Relaxed structures: Pm-3m YAg(110) on Fm-3m Cu(110)

3 cells of YAg(110) on 6 of Cu(110), with [1-1-1] along [1-1-1]; the film is strained by −1.1% and −1.1% in the plane and +1.1% along its normal. The learned potential PET-MAD placed the film on the substrate, for up to three pairs of terminations. DFT then relaxed up to 6 Å on each side of the interface, with the rest of the substrate held and the rest of the film rigid, and the same atoms of each slab alone.

The interface (15 Ag, 60 Cu and 15 Y atoms), relaxed in r2SCAN+rVV10:
90
Lattice="5.0479 3.5694 0 -5.0479 7.1388 0 0 0 38.4" pbc="T T F"
Cu -1.258 1.783 7.411
Cu 1.266 1.783 7.411
Cu -3.782 5.352 7.411
Cu -1.258 5.352 7.411
Cu 1.266 5.352 7.411
Cu -1.258 8.921 7.411
Cu -2.52 3.568 8.546
Cu 0.004 3.568 8.546
Cu 2.528 3.568 8.546
Cu -5.044 7.137 8.546
Cu -2.52 7.137 8.546
Cu 0.004 7.137 8.546
Cu -1.257 1.785 9.844
Cu 1.267 1.785 9.844
Cu -3.781 5.354 9.844
Cu -1.257 5.354 9.844
Cu 1.267 5.354 9.844
Cu -1.257 8.924 9.844
Cu 0.001 0 11.079
Cu -2.523 3.569 11.079
Cu 0.001 3.569 11.079
Cu 2.525 3.569 11.079
Cu -2.523 7.139 11.079
Cu 0.001 7.139 11.079
Cu -1.262 1.785 12.317
Cu 1.262 1.785 12.317
Cu -3.786 5.354 12.317
Cu -1.262 5.354 12.317
Cu 1.262 5.354 12.317
Cu -1.262 8.924 12.317
Cu -0.002 0.005 13.547
Cu -2.524 7.133 13.548
Cu 0.001 3.576 13.586
Cu 2.517 3.579 13.58
Cu 0.007 7.129 13.583
Cu 2.523 7.133 13.587
Cu 1.253 1.78 14.816
Cu -3.78 5.356 14.818
Cu -1.248 5.357 14.835
Cu 3.77 5.352 14.834
Cu -1.263 8.921 14.782
Cu 1.262 5.356 14.888
Cu 5.004 3.559 16.003
Cu -2.484 7.146 16.005
Cu 2.463 3.548 16.101
Cu -2.509 3.589 16.09
Cu -0.016 3.551 16.086
Cu 0.06 7.159 16.113
Cu -1.265 8.921 17.232
Cu 1.176 1.625 17.31
Cu -3.704 5.51 17.313
Cu 3.681 5.296 17.361
Cu -1.163 5.41 17.366
Cu 1.258 5.357 17.581
Cu -0.054 3.416 18.516
Cu 4.878 3.504 18.5
Cu -2.476 3.721 18.527
Cu -2.358 7.198 18.506
Cu 2.386 3.258 18.582
Cu 0.133 7.464 18.612
Y 3.187 5.13 20.37
Y -0.648 5.544 20.376
Ag -1.29 8.912 20.434
Y -3.795 7.085 20.819
Ag 0.886 2.997 20.867
Ag 1.665 7.642 20.904
Ag 1.275 5.304 22.98
Ag -0.393 0.611 23.288
Y 2.183 2.394 23.32
Y -1.266 3.526 23.276
Ag -2.199 6.403 23.301
Y 0.286 8.192 23.317
Ag 0.398 2.923 25.845
Y 2.922 4.708 25.845
Y -0.443 5.897 25.845
Y -3.808 7.087 25.845
Ag 2.081 7.682 25.845
Ag -1.284 8.872 25.845
Y 2.079 2.324 28.399
Y -1.286 3.514 28.399
Y 0.397 8.273 28.399
Ag 4.605 4.11 28.516
Ag 1.24 5.3 28.516
Ag -2.125 6.49 28.516
Ag 0.397 2.922 30.775
Ag 2.08 7.681 30.775
Ag -1.286 8.871 30.775
Y 2.922 4.708 31.027
Y -0.443 5.898 31.027
Y -3.809 7.087 31.027

The strained slab of Pm-3m YAg(110) alone (15 Ag and 15 Y atoms), relaxed in r2SCAN+rVV10:
30
Lattice="5.0479 3.5694 0 -5.0479 7.1388 0 0 0 24" pbc="T T F"
Y 2.921 4.703 6.767
Y -0.442 5.899 6.767
Y -3.809 7.085 6.768
Ag 0.395 2.922 7.072
Ag 2.085 7.679 7.073
Ag -1.286 8.87 7.073
Ag 4.601 4.11 9.319
Ag 1.239 5.3 9.319
Ag -2.124 6.489 9.317
Y 2.079 2.325 9.468
Y -1.284 3.515 9.468
Y 0.399 8.275 9.468
Ag 0.398 2.921 11.999
Y 2.922 4.706 11.999
Y -0.444 5.896 11.999
Y -3.809 7.086 11.999
Ag 2.08 7.681 11.999
Ag -1.285 8.87 11.999
Y 2.079 2.322 14.553
Y -1.286 3.512 14.553
Y 0.396 8.271 14.553
Ag 4.605 4.109 14.671
Ag 1.239 5.298 14.671
Ag -2.126 6.488 14.671
Ag 0.396 2.92 16.929
Ag 2.079 7.679 16.929
Ag -1.286 8.869 16.929
Y 2.921 4.706 17.181
Y -0.444 5.896 17.181
Y -3.809 7.086 17.181
